Relaxed surfaces of NV2Pd2 (R-3m)

Miller indices refer to the conventional cell with roughly a = 2.8 Å, c = 26.3 Å. A slab's termination, or an adsorbate's site, needn't be the most stable one. Unless it was free, the lattice is the bulk crystal's, which may come from another functional.

A (0001) slab (2 N, 4 Pd and 4 V atoms), relaxed in r2SCAN:
10
Lattice="2.8666 0 0 -1.4333 2.4825 0 0 0 29.5621" pbc="T T F"
Pd 0 0 7.285
V 1.433 0.828 9.349
N 0 1.655 10.438
V 0 0 11.533
Pd 1.433 0.828 13.622
Pd 0 1.655 15.939
V 0 0 18.03
N 1.433 0.828 19.124
V 0 1.655 20.213
Pd 0 0 22.277
